Relaxed point defects in Sn2CdO5 (Cmcm)

Each is one defect in a periodic cell, named by the atoms that it adds and removes. Nearby atoms may have rearranged, and its site needn't be the most stable one. Unless it was free, the lattice is the bulk crystal's, which may come from another functional.

One Cd vacancy (Cd9O50Sn20, charge -1, atomic moments summing to 0.9 μB), loosely relaxed in r2SCAN:
79
Lattice="0 0 -10.6976 0 10.704 0 9.8262 5.352 0" pbc="T T T"
O 0.002 7.35 -10.28
O 3.938 7.419 -10.171
O 5.892 12.771 -10.172
O 1.968 2.065 -10.133
O 7.862 7.419 -10.134
Sn 0.002 1.45 -9.988
Sn 1.945 6.791 -9.977
Sn 5.891 6.786 -10.015
Sn 3.94 12.136 -10.014
Sn 7.885 12.145 -9.977
O 1.892 4.826 -9.559
O 7.949 10.18 -9.56
O 5.817 4.845 -9.544
O 0.004 10.218 -9.516
O 4.024 10.195 -9.545
O 0 2.186 -8.023
O 3.943 2.15 -8.024
Cd 1.998 3.346 -8.023
Cd 5.953 3.335 -8.024
O 2.071 7.398 -8.024
O 5.887 7.503 -8.024
Cd 3.875 8.685 -8.024
Cd 7.832 8.7 -8.024
O 7.757 12.752 -8.024
O 1.88 4.826 -6.488
O 5.808 4.845 -6.504
O 4.016 10.195 -6.504
O 7.945 10.179 -6.489
O 9.823 15.569 -6.533
Sn 0.002 1.448 -6.059
Sn 1.945 6.791 -6.071
Sn 7.886 12.145 -6.071
Sn 5.891 6.786 -6.033
Sn 3.94 12.136 -6.033
O 1.968 2.065 -5.915
O 3.939 7.419 -5.877
O 7.862 7.419 -5.914
O 5.892 12.772 -5.877
O 0.002 7.349 -5.766
O 3.921 3.294 -4.772
O 5.909 8.647 -4.772
O 1.981 8.658 -4.806
O 7.85 14.011 -4.804
O 0.002 3.253 -4.732
Sn 1.963 3.938 -4.656
Sn 5.892 3.924 -4.668
Sn 0.003 9.21 -4.737
Sn 3.937 9.274 -4.669
Sn 7.867 9.292 -4.657
O 0.006 0.468 -4.225
O 2.052 5.879 -4.203
O 5.959 5.868 -4.196
O 3.878 11.219 -4.196
O 7.785 11.233 -4.203
Cd 0.002 1.966 -2.675
O 1.955 3.198 -2.675
O 5.896 3.217 -2.675
Cd 1.947 7.385 -2.676
Cd 5.889 7.378 -2.676
O 0.004 8.577 -2.675
O 3.935 8.567 -2.676
O 7.878 8.552 -2.675
Cd 3.943 12.729 -2.675
Cd 7.884 12.738 -2.676
O 5.95 5.868 -1.155
O 3.87 11.218 -1.154
O 0 0.468 -1.124
O 2.04 5.879 -1.148
O 7.783 11.233 -1.148
Sn 1.964 3.937 -0.694
Sn 5.892 3.923 -0.682
Sn 3.938 9.274 -0.682
Sn 7.867 9.292 -0.694
O 0.003 3.253 -0.616
O 3.922 3.293 -0.578
O 5.91 8.647 -0.579
Sn 0.003 9.208 -0.614
O 1.981 8.658 -0.545
O 7.851 14.011 -0.547

One Sn vacancy (Cd10O50Sn19, charge -4), relaxed in r2SCAN:
79
Lattice="0 0 -10.6976 0 10.704 0 9.8262 5.352 0" pbc="T T T"
O 9.814 12.659 -10.301
O 1.998 2.202 -10.224
O 7.798 7.549 -10.213
Sn 1.953 6.808 -10.041
Sn 5.935 6.857 -10.034
O 3.941 7.464 -10.033
Sn 7.835 12.12 -10.023
Sn 3.86 12.199 -10.03
O 5.844 12.764 -10.023
O 0.248 10.171 -9.597
O 1.884 4.886 -9.529
O 5.969 4.903 -9.532
O 7.977 10.21 -9.528
O 3.976 10.25 -9.542
Cd 1.79 3.23 -8.123
Cd 8.035 8.558 -8.125
O 3.892 2.19 -7.984
Cd 5.9 3.338 -8.037
O 1.923 7.513 -8.03
O 5.943 7.531 -7.972
Cd 3.925 8.697 -8.034
O 7.906 12.851 -8.026
Cd 9.815 14.185 -8.036
O 0.001 2.182 -7.644
O 2.015 4.774 -6.525
O 6.034 4.849 -6.499
O 7.84 10.104 -6.522
O 3.801 10.218 -6.513
O 9.659 15.527 -6.348
Sn 1.952 6.731 -6.077
Sn 7.899 12.067 -6.069
Sn 5.896 6.802 -6.026
O 3.909 7.396 -5.974
Sn 3.968 12.168 -6.038
O 5.954 12.752 -5.968
O 0.005 7.363 -5.923
Sn 0.041 1.429 -5.844
O 2.046 2.044 -5.761
O 7.845 7.307 -5.63
O 4.021 3.317 -4.81
O 1.967 8.617 -4.83
O 5.847 8.668 -4.85
O 0.022 3.301 -4.679
Sn 1.997 3.877 -4.651
Sn 5.959 3.937 -4.661
Sn 3.905 9.29 -4.686
O 7.883 13.957 -4.741
Sn 7.869 9.217 -4.648
Sn 0.017 9.264 -4.55
O 1.98 5.84 -4.223
O 5.716 5.868 -4.198
O 4.138 11.226 -4.213
O 7.88 11.183 -4.218
O 0.371 0.495 -4.075
O 2.075 3.158 -2.698
Cd 1.999 7.322 -2.666
Cd 5.87 7.391 -2.678
O 0.042 8.376 -2.695
O 7.768 8.529 -2.702
O 3.901 8.599 -2.72
Cd 4.014 12.753 -2.682
O 5.97 13.944 -2.682
Cd 7.893 12.67 -2.645
Cd 0.004 1.901 -2.36
O 8.942 5.47 -1.666
O 3.808 11.247 -1.175
O 2.277 5.857 -1.141
O 5.731 5.907 -1.148
O 7.52 11.191 -1.143
O 0.008 3.714 -1.024
Sn 1.975 3.918 -0.675
Sn 5.937 3.985 -0.68
Sn 3.895 9.32 -0.682
Sn 7.866 9.254 -0.679
O 4.021 3.35 -0.618
O 1.98 8.629 -0.617
O 5.813 8.711 -0.634
Sn 9.757 14.747 -0.641
O 7.807 13.907 -0.49

One Sn vacancy (Cd10O50Sn19, charge -3, atomic moments summing to 0.9 μB), loosely relaxed in r2SCAN:
79
Lattice="0 0 -10.6976 0 10.704 0 9.8262 5.352 0" pbc="T T T"
O 9.824 12.67 -10.267
O 1.99 2.206 -10.222
O 7.815 7.548 -10.217
Sn 1.987 6.791 -10.023
Sn 5.955 6.849 -10.028
O 3.957 7.46 -10.028
Sn 7.823 12.12 -10.024
Sn 3.849 12.2 -10.029
O 5.845 12.782 -10.032
O 0.191 10.205 -9.703
O 1.89 4.88 -9.515
O 5.98 4.895 -9.529
O 7.987 10.215 -9.527
O 3.968 10.252 -9.542
Cd 1.778 3.215 -8.121
Cd 8.041 8.556 -8.128
Cd 9.796 14.205 -8.091
O 3.877 2.184 -7.976
Cd 5.872 3.341 -8.031
O 1.898 7.54 -8.036
O 5.947 7.532 -7.975
Cd 3.946 8.704 -8.031
O 7.912 12.867 -8.035
O 9.824 7.516 -7.633
O 2.003 4.766 -6.533
O 6.061 4.849 -6.501
O 7.84 10.102 -6.532
O 3.763 10.209 -6.504
O 9.782 15.516 -6.392
Sn 1.948 6.727 -6.088
Sn 7.887 12.062 -6.083
Sn 5.891 6.799 -6.032
O 3.898 7.398 -5.982
Sn 3.951 12.154 -6.032
O 5.945 12.749 -5.976
O -0.001 7.371 -5.908
Sn 0.014 1.408 -5.831
O 2.017 1.997 -5.687
O 7.833 7.312 -5.639
O 5.838 8.666 -4.857
O 4.011 3.314 -4.835
O 1.967 8.601 -4.779
O 0.013 3.283 -4.66
Sn 1.994 3.878 -4.659
Sn 5.948 3.94 -4.67
Sn 7.855 9.22 -4.656
Sn 3.904 9.295 -4.679
O 7.878 13.954 -4.75
Sn 0.011 9.216 -4.612
O 1.948 5.838 -4.234
O 5.69 5.869 -4.204
O 4.159 11.225 -4.206
O 7.892 11.183 -4.231
O 0.122 0.445 -4.022
O 2.091 3.173 -2.702
O 5.962 3.25 -2.686
Cd 2.018 7.308 -2.676
Cd 5.862 7.387 -2.683
O 0.019 8.426 -2.665
O 7.759 8.531 -2.704
O 3.905 8.6 -2.708
Cd 7.846 12.651 -2.665
Cd 4.018 12.751 -2.684
Cd 0.042 2.028 -2.461
O 9.175 5.618 -1.415
O 5.793 5.901 -1.152
O 3.814 11.25 -1.174
O 2.277 5.864 -1.133
O 7.522 11.195 -1.138
O 0.012 3.757 -1.04
Sn 1.975 3.925 -0.667
Sn 5.926 3.977 -0.669
Sn 3.917 9.326 -0.68
Sn 7.873 9.257 -0.677
Sn 9.814 14.578 -0.681
O 4.011 3.349 -0.611
O 2.003 8.61 -0.607
O 5.828 8.703 -0.623
O 7.822 13.917 -0.534

One interstitial O atom (Cd10O51Sn20, charge -2), loosely relaxed in r2SCAN:
81
Lattice="0 0 -10.6976 0 10.704 0 9.8262 5.352 0" pbc="T T T"
O 3.931 7.392 -10.268
O 7.87 7.393 -10.187
O 9.81 12.748 -10.161
O 1.975 2.086 -10.1
Sn 1.973 6.808 -10.09
Sn 5.888 6.8 -10.109
O 5.882 12.79 -10.123
Sn 0.003 1.427 -9.991
Sn 3.928 12.147 -10.011
Sn 7.851 12.126 -9.995
O 1.977 4.866 -9.598
O 5.899 4.86 -9.608
O 3.946 10.202 -9.553
O 7.924 10.173 -9.543
O 9.729 15.531 -9.537
O 5.859 7.502 -8.151
O 2.019 7.526 -8.132
O 3.935 2.185 -8.025
Cd 2.012 3.414 -8.001
Cd 5.848 3.399 -8.012
O 9.781 7.504 -8.025
Cd 0.036 8.669 -7.998
Cd 7.806 8.68 -7.992
Cd 3.948 8.765 -7.989
O 7.872 12.838 -8.025
O 3.93 5.474 -7.054
O 6.613 4.718 -6.508
O 1.252 4.758 -6.506
O 0.183 10.226 -6.512
O 7.648 10.216 -6.493
O 3.969 10.301 -6.483
Sn 2.284 6.493 -6.319
Sn 5.6 6.458 -6.341
Sn 9.666 6.78 -6.031
O 0.174 7.439 -5.971
Sn 8.01 12.122 -6.024
Sn 3.921 12.208 -6.005
O 1.894 2.057 -5.895
O 7.646 7.438 -5.944
O 3.975 7.725 -5.864
O 5.957 12.73 -5.833
O 3.928 3.319 -4.883
Sn 1.87 3.885 -4.735
Sn 5.988 3.872 -4.723
O 9.724 8.527 -4.739
Sn 0.065 9.256 -4.692
Sn 7.801 9.265 -4.667
O 7.963 13.882 -4.718
O 1.993 8.809 -4.567
Sn 3.923 9.386 -4.605
O 2.282 5.812 -4.368
O 5.612 5.808 -4.372
O 5.869 8.946 -4.417
O 9.514 5.818 -4.208
O 8.23 11.172 -4.2
O 3.815 11.322 -4.156
Cd 1.974 7.322 -2.821
Cd 5.865 7.334 -2.824
O 1.923 3.231 -2.713
Cd 9.803 7.321 -2.687
Cd 7.912 12.678 -2.686
Cd 3.927 12.808 -2.668
O 5.931 13.913 -2.708
O 0.012 8.542 -2.631
O 3.896 8.549 -2.608
O 7.887 8.518 -2.626
O 5.953 5.866 -1.251
O 1.884 5.877 -1.233
O 3.922 11.247 -1.152
O 0.127 0.514 -1.131
O 7.752 11.212 -1.137
Sn 1.943 3.938 -0.714
Sn 5.913 3.929 -0.721
Sn -0.001 9.266 -0.685
Sn 3.925 9.282 -0.699
Sn 7.861 9.257 -0.692
O 3.925 3.321 -0.607
O 7.853 13.985 -0.57
O 0.013 3.288 -0.545
O 1.953 8.679 -0.499
O 5.899 8.668 -0.546

One interstitial O atom (Cd10O51Sn20, charge -1, atomic moments summing to 0.9 μB), loosely relaxed in r2SCAN:
81
Lattice="0 0 -10.6976 0 10.704 0 9.8262 5.352 0" pbc="T T T"
O 3.933 7.416 -10.198
O 7.868 7.393 -10.212
O 9.807 12.751 -10.159
O 1.965 2.084 -10.095
Sn 5.892 6.791 -10.095
O 5.892 12.782 -10.139
Sn 1.971 6.809 -10.036
Sn 9.824 6.773 -10.01
Sn 7.854 12.111 -10.017
Sn 3.924 12.157 -10.013
O 5.884 4.847 -9.596
O 2.005 4.862 -9.565
O 7.91 10.165 -9.558
O 9.704 15.532 -9.552
O 3.952 10.215 -9.546
O 5.919 7.483 -8.128
O 1.977 7.555 -8.079
O 3.932 2.217 -8.026
Cd 5.906 3.339 -8.042
Cd 1.928 3.378 -8.007
O 9.769 7.48 -8.026
Cd 3.967 8.731 -8.02
Cd 7.839 8.689 -8.008
O 7.863 12.804 -8.027
Cd 9.811 14.027 -8.019
O 3.909 5.728 -6.966
O 6.511 4.709 -6.52
O 1.354 4.807 -6.497
O 0.14 10.199 -6.515
O 7.673 10.183 -6.482
O 3.992 10.275 -6.496
Sn 5.786 6.561 -6.251
Sn 2.109 6.673 -6.177
Sn 9.725 6.767 -6.027
O 0.087 7.418 -5.957
Sn 7.945 12.104 -6.019
Sn 3.912 12.193 -6.034
O 1.905 2.071 -5.932
O 7.716 7.416 -5.913
O 4.035 7.666 -5.943
O 5.936 12.72 -5.832
O 3.923 3.339 -4.934
O 2.011 8.637 -4.773
Sn 1.889 3.907 -4.728
Sn 5.964 3.874 -4.708
O 9.748 8.543 -4.746
Sn 0.063 9.239 -4.696
O 7.94 13.904 -4.715
Sn 7.813 9.259 -4.647
Sn 3.93 9.365 -4.633
O 5.867 8.845 -4.504
O 2.26 5.834 -4.312
O 5.67 5.82 -4.34
O 9.648 5.815 -4.201
O 8.149 11.18 -4.189
O 3.746 11.3 -4.185
Cd 1.985 7.323 -2.762
Cd 5.849 7.347 -2.784
Cd 0.002 1.987 -2.684
O 1.947 3.246 -2.713
O 0.058 8.546 -2.663
Cd 7.908 12.702 -2.683
Cd 3.914 12.781 -2.678
O 5.897 13.902 -2.71
O 7.881 8.509 -2.641
O 3.867 8.586 -2.64
O 1.908 5.882 -1.181
O 5.913 5.86 -1.235
O 3.918 11.248 -1.153
O 7.776 11.205 -1.158
O 0.132 0.509 -1.148
Sn 1.953 3.941 -0.698
Sn 5.903 3.922 -0.72
Sn 0.005 9.267 -0.692
Sn 3.921 9.293 -0.693
Sn 7.858 9.251 -0.703
O 0.016 3.29 -0.557
O 3.922 3.305 -0.595
O 5.886 8.653 -0.575
O 7.857 13.983 -0.608
O 1.958 8.669 -0.495

One interstitial Sn atom (Cd10O50Sn21, charge +4), loosely relaxed in r2SCAN:
81
Lattice="0 0 -10.6976 0 10.704 0 9.8262 5.352 0" pbc="T T T"
O 1.957 2.077 -10.2
O 0.027 7.392 -10.215
O 7.896 7.388 -10.193
Sn 0.021 1.487 -10.116
O 5.872 12.73 -10.068
Sn 5.944 6.74 -10.042
Sn 1.968 6.785 -10.015
O 3.961 7.446 -10.017
Sn 3.891 12.134 -10.042
Sn 7.896 12.126 -9.973
O 1.979 4.851 -9.55
O 6.301 4.812 -9.486
O 7.875 10.17 -9.547
O 0.222 10.182 -9.398
O 3.308 10.197 -9.389
O 0.039 2.007 -8.038
Cd 5.607 3.273 -8.04
Cd 1.881 3.36 -8.041
Cd 8.178 4.494 -8.044
O 6.079 7.414 -8.042
O 1.971 7.797 -8.045
Cd 8.015 8.679 -8.04
Cd 4.44 8.763 -8.041
Sn 1.719 9.805 -8.042
O 3.792 12.766 -8.041
O 7.829 12.959 -8.042
O 0.227 10.183 -6.683
O 3.313 10.193 -6.685
O 6.312 4.813 -6.6
O 1.941 4.851 -6.532
O 7.825 10.169 -6.538
Sn 1.97 6.785 -6.067
O 3.962 7.445 -6.072
Sn 7.898 12.125 -6.114
Sn 0.023 1.484 -5.961
Sn 5.946 6.741 -6.044
Sn 3.893 12.131 -6.043
O 5.875 12.729 -6.012
O 1.958 2.074 -5.877
O 0.03 7.394 -5.87
O 7.898 7.39 -5.89
O 3.962 3.253 -4.865
O 5.885 8.622 -4.906
O 7.878 13.973 -4.868
O 1.985 8.6 -4.79
O 0.013 3.284 -4.733
Sn 2.003 3.934 -4.654
Sn 5.927 3.854 -4.699
Sn 0.013 9.155 -4.67
Sn 3.926 9.156 -4.663
Sn 7.854 9.293 -4.668
O 5.732 5.794 -4.274
O 9.788 5.751 -4.265
O 4.069 11.102 -4.32
O 7.851 11.231 -4.254
O 2.136 5.866 -4.238
Cd 0.001 1.954 -2.692
O 2.038 3.122 -2.694
Cd 1.945 7.304 -2.695
Cd 5.924 7.254 -2.695
O 0.001 8.499 -2.689
O 3.97 8.484 -2.692
O 7.809 8.513 -2.692
Cd 3.987 12.601 -2.692
Cd 7.859 12.667 -2.693
O 5.907 13.864 -2.694
O 2.101 5.868 -1.151
O 5.733 5.797 -1.117
O 9.791 5.756 -1.117
O 4.055 11.1 -1.064
O 7.806 11.232 -1.133
Sn 2.004 3.936 -0.732
Sn 5.926 3.857 -0.689
Sn 0.012 9.159 -0.71
Sn 3.927 9.153 -0.725
Sn 7.855 9.293 -0.715
O 0.016 3.285 -0.648
O 1.984 8.603 -0.586
O 3.963 3.25 -0.53
O 5.887 8.628 -0.471
O 7.877 13.978 -0.512

One interstitial Sn atom (Cd10O50Sn21, charge +2), relaxed in r2SCAN:
81
Lattice="0 0 -10.6976 0 10.704 0 9.8262 5.352 0" pbc="T T T"
O 7.849 7.406 -10.21
O 9.821 12.755 -10.214
O 1.924 2.094 -10.05
Sn 9.789 6.738 -10.06
Sn 1.952 6.849 -10.067
Sn 5.894 6.844 -10.067
O 3.923 7.464 -10.146
Sn 7.882 12.089 -10.059
O 5.92 12.799 -10.051
Sn 3.923 12.228 -9.973
O 7.97 10.157 -9.576
O 9.723 15.509 -9.575
O 2.123 4.859 -9.503
O 5.731 4.857 -9.503
O 3.939 10.279 -9.506
O 3.923 2.614 -8.032
Cd 1.493 3.322 -8.031
Sn 3.922 4.968 -8.035
O 9.637 7.365 -8.031
O 1.954 7.491 -8.035
O 5.889 7.484 -8.032
Cd 0.066 8.698 -8.028
Cd 3.924 8.717 -8.031
Cd 7.775 8.695 -8.033
O 8.032 12.717 -8.033
Cd 6.35 14.028 -8.029
O 2.125 4.856 -6.563
O 5.712 4.858 -6.559
O 3.909 10.28 -6.556
O 7.957 10.154 -6.489
O 9.678 15.509 -6.485
Sn 3.925 12.228 -6.09
O 1.926 2.095 -6.013
Sn 9.791 6.737 -6.006
Sn 1.953 6.847 -6.003
Sn 5.895 6.845 -5.999
Sn 7.883 12.087 -6.008
O 5.923 12.799 -6.013
O 3.924 7.464 -5.919
O 9.822 12.756 -5.855
O 7.851 7.404 -5.849
O 0.013 3.292 -4.805
O 3.924 3.311 -4.834
O 1.967 8.673 -4.805
O 5.877 8.67 -4.801
O 7.834 13.992 -4.793
Sn 1.959 3.912 -4.66
Sn 5.889 3.911 -4.657
Sn 3.923 9.358 -4.685
Sn 7.861 9.26 -4.645
Sn 9.81 14.613 -4.645
O 3.942 11.297 -4.255
O 0.093 0.497 -4.184
O 1.936 5.858 -4.226
O 5.917 5.857 -4.222
O 7.79 11.2 -4.184
Cd 0.004 2.021 -2.685
O 1.981 3.218 -2.682
O 5.865 3.215 -2.679
Cd 2.002 7.381 -2.685
Cd 5.844 7.381 -2.684
O 7.854 8.523 -2.682
O 3.922 8.632 -2.684
Cd 3.922 12.721 -2.683
Cd 7.841 12.726 -2.683
O 9.821 13.875 -2.682
O 0.047 0.497 -1.185
O 7.772 11.201 -1.184
O 1.932 5.857 -1.144
O 5.906 5.855 -1.145
O 3.909 11.297 -1.111
Sn 1.958 3.912 -0.705
Sn 5.89 3.91 -0.702
Sn 7.861 9.262 -0.72
Sn 3.925 9.359 -0.681
Sn 9.811 14.613 -0.719
O 0.012 3.291 -0.563
O 1.97 8.674 -0.566
O 5.878 8.67 -0.569
O 7.836 13.993 -0.563
O 3.923 3.311 -0.526

One interstitial Sn atom (Cd10O50Sn21, charge +3, atomic moments summing to 0.8 μB), loosely relaxed in r2SCAN:
81
Lattice="0 0 -10.6976 0 10.704 0 9.8262 5.352 0" pbc="T T T"
O 1.959 2.072 -10.208
O 0.024 7.385 -10.216
O 7.895 7.388 -10.202
Sn 0.02 1.478 -10.113
O 5.877 12.731 -10.073
Sn 5.944 6.742 -10.044
Sn 1.966 6.785 -10.009
O 3.962 7.433 -10.022
Sn 3.897 12.128 -10.046
Sn 7.896 12.126 -9.973
O 1.98 4.847 -9.547
O 6.293 4.81 -9.491
O 7.876 10.17 -9.545
O 0.193 10.175 -9.409
O 3.358 10.187 -9.411
O 0.031 2.012 -8.037
Cd 1.882 3.345 -8.041
Cd 5.599 3.274 -8.041
Cd 8.172 4.497 -8.044
O 6.085 7.406 -8.043
O 1.977 7.788 -8.042
Cd 4.432 8.746 -8.041
Cd 8.012 8.675 -8.039
Sn 1.72 9.818 -8.042
O 3.793 12.765 -8.042
O 7.825 12.96 -8.043
O 0.192 10.173 -6.671
O 3.354 10.185 -6.668
O 6.296 4.811 -6.596
O 1.942 4.845 -6.536
O 7.825 10.169 -6.537
Sn 1.968 6.784 -6.075
O 3.965 7.434 -6.066
Sn 7.897 12.125 -6.114
Sn 0.021 1.475 -5.962
Sn 5.946 6.742 -6.041
Sn 3.899 12.126 -6.04
O 5.88 12.731 -6.007
O 1.959 2.07 -5.872
O 0.026 7.386 -5.869
O 7.896 7.389 -5.882
O 3.962 3.258 -4.865
O 5.886 8.624 -4.897
O 7.878 13.973 -4.861
O 1.985 8.601 -4.793
O 0.011 3.285 -4.735
Sn 2 3.934 -4.659
Sn 5.928 3.856 -4.699
Sn 0.013 9.16 -4.673
Sn 3.926 9.17 -4.667
Sn 7.853 9.29 -4.669
O 5.743 5.797 -4.266
O 9.794 5.757 -4.252
O 4.067 11.116 -4.301
O 7.848 11.229 -4.252
O 2.124 5.868 -4.239
Cd 0.004 1.962 -2.69
O 2.034 3.134 -2.694
Cd 1.954 7.311 -2.694
Cd 5.92 7.267 -2.694
O 0.001 8.498 -2.69
O 3.97 8.493 -2.691
O 7.811 8.515 -2.69
Cd 3.98 12.617 -2.693
Cd 7.859 12.669 -2.693
O 5.908 13.867 -2.695
O 5.741 5.798 -1.122
O 9.796 5.76 -1.127
O 2.092 5.867 -1.149
O 4.061 11.114 -1.085
O 7.806 11.229 -1.134
Sn 2.002 3.933 -0.726
Sn 5.927 3.857 -0.692
Sn 0.014 9.162 -0.708
Sn 3.926 9.169 -0.716
Sn 7.856 9.29 -0.712
O 0.014 3.286 -0.645
O 1.985 8.602 -0.589
O 3.964 3.256 -0.53
O 5.887 8.63 -0.476
O 7.877 13.977 -0.522

O in place of one Cd atom (Cd9O51Sn20, charge -2), loosely relaxed in r2SCAN:
80
Lattice="0 0 -10.6976 0 10.704 0 9.8262 5.352 0" pbc="T T T"
O 9.761 12.642 -10.474
O 3.866 7.51 -10.185
O 5.86 12.82 -10.169
O 1.939 2.079 -10.116
O 7.836 7.39 -10.062
Sn 5.813 6.839 -9.978
Sn 3.914 12.171 -10.018
Sn 7.841 12.152 -10
Sn 0.005 1.396 -9.946
Sn 1.862 6.916 -9.918
O 0.479 10.014 -9.626
O 4.218 10.248 -9.583
O 7.997 10.193 -9.562
O 1.763 4.888 -9.545
O 5.819 4.886 -9.519
O 1.317 9.038 -8.852
Cd 3.579 8.854 -8.058
O 0.002 2.122 -8.025
O 3.893 2.17 -8.019
Cd 1.947 3.397 -8.021
Cd 5.921 3.351 -8.016
O 5.805 7.564 -8.009
Cd 7.812 8.689 -8.031
O 7.74 12.771 -8.049
O 2.337 7.067 -7.923
O 9.723 15.544 -6.582
O 5.687 4.866 -6.503
O 4.056 10.205 -6.493
O 7.997 10.188 -6.511
O 1.814 4.774 -6.413
Sn 5.867 6.816 -6.051
Sn 7.883 12.151 -6.093
Sn 1.959 6.743 -5.99
Sn 9.806 6.722 -6.018
O 7.853 7.426 -5.957
Sn 3.92 12.148 -6.026
O 1.948 2.034 -5.89
O 5.87 12.781 -5.909
O 0.006 7.337 -5.778
O 3.938 7.395 -5.718
O 1.969 8.665 -4.789
O 5.931 8.67 -4.792
O 7.819 13.994 -4.846
Sn 9.806 14.599 -4.805
O 3.906 3.291 -4.743
Sn 5.879 3.937 -4.681
O 9.8 8.576 -4.724
Sn 3.947 9.273 -4.662
Sn 7.873 9.293 -4.676
Sn 1.924 3.885 -4.614
O 0.023 0.463 -4.158
O 6.076 5.872 -4.215
O 3.887 11.224 -4.19
O 7.742 11.234 -4.225
O 2.028 5.831 -4.141
O 9.753 13.892 -2.756
O 5.873 3.251 -2.666
Cd 1.982 7.394 -2.689
Cd 5.918 7.373 -2.689
O 4.01 8.593 -2.688
O 7.875 8.577 -2.668
Cd 3.93 12.749 -2.666
Cd 7.824 12.72 -2.688
O 1.923 3.191 -2.633
Cd 9.799 7.292 -2.618
O 3.727 11.248 -1.154
O 7.602 11.226 -1.151
O 2.062 5.93 -1.11
O 5.827 5.909 -1.13
O 9.556 5.803 -1.017
O 1.976 8.683 -0.799
Sn 9.816 14.526 -0.771
Sn 1.918 4.004 -0.661
Sn 5.86 3.971 -0.665
Sn 3.933 9.3 -0.702
Sn 7.857 9.291 -0.68
O 5.913 8.641 -0.566
O 9.803 8.59 -0.589
O 3.884 3.332 -0.549
O 7.818 14.058 -0.531

O in place of one Cd atom (Cd9O51Sn20, charge -1, atomic moments summing to 0.9 μB), loosely relaxed in r2SCAN:
80
Lattice="0 0 -10.6976 0 10.704 0 9.8262 5.352 0" pbc="T T T"
O 9.824 12.732 -10.279
O 1.956 2.048 -10.155
O 3.908 7.42 -10.201
O 5.884 12.772 -10.196
O 7.827 7.415 -10.112
Sn 1.93 6.77 -9.98
Sn 5.857 6.787 -10.012
Sn 9.806 6.886 -9.99
Sn 3.932 12.128 -10.017
Sn 7.876 12.153 -9.973
O 1.879 4.801 -9.575
O 4.095 10.187 -9.562
O 7.94 10.182 -9.571
O 5.819 4.844 -9.541
O 0.201 10.23 -9.389
O 1.249 10.098 -8.526
O 3.932 2.142 -8.037
Cd 1.979 3.328 -8.02
Cd 5.938 3.33 -8.023
O 2.083 7.307 -8.022
O 5.833 7.507 -8.031
O 9.798 7.541 -8.031
Cd 3.79 8.692 -8.039
Cd 7.789 8.698 -8.025
O 7.748 12.755 -8.028
O 9.669 15.528 -6.583
O 1.858 4.799 -6.481
O 5.749 4.837 -6.506
O 4 10.179 -6.515
O 7.913 10.175 -6.498
Sn 9.804 6.728 -6.053
Sn 1.928 6.762 -6.06
Sn 7.866 12.136 -6.072
Sn 5.87 6.778 -6.042
Sn 3.92 12.117 -6.04
O 1.949 2.033 -5.933
O 3.919 7.402 -5.857
O 7.839 7.406 -5.933
O 5.867 12.764 -5.89
O 9.81 12.68 -5.763
O 3.897 3.271 -4.761
O 1.96 8.648 -4.822
O 5.896 8.633 -4.769
O 9.804 8.583 -4.756
O 7.821 13.984 -4.8
Sn 9.803 14.583 -4.8
Sn 1.928 3.894 -4.659
Sn 5.869 3.91 -4.677
Sn 3.921 9.256 -4.681
Sn 7.858 9.267 -4.671
O 0.038 0.455 -4.196
O 2.029 5.839 -4.2
O 5.963 5.852 -4.203
O 3.884 11.2 -4.202
O 7.76 11.207 -4.21
O 1.921 3.167 -2.668
O 5.89 3.211 -2.667
Cd 1.946 7.372 -2.704
Cd 5.885 7.367 -2.686
O 7.873 8.547 -2.671
O 3.918 8.555 -2.68
Cd 3.931 12.717 -2.683
Cd 7.856 12.728 -2.703
O 9.811 13.899 -2.703
Cd 9.797 7.267 -2.649
O 1.992 5.878 -1.156
O 5.901 5.868 -1.153
O 3.822 11.215 -1.159
O 7.792 11.252 -1.148
O 9.696 5.783 -1.003
Sn 1.958 3.928 -0.711
Sn 5.88 3.924 -0.68
Sn 0.002 9.164 -0.713
Sn 3.932 9.269 -0.696
Sn 7.845 9.302 -0.707
O 3.911 3.291 -0.583
O 5.9 8.642 -0.597
O 9.807 8.611 -0.599
O 1.967 8.684 -0.55
O 7.855 14.052 -0.488
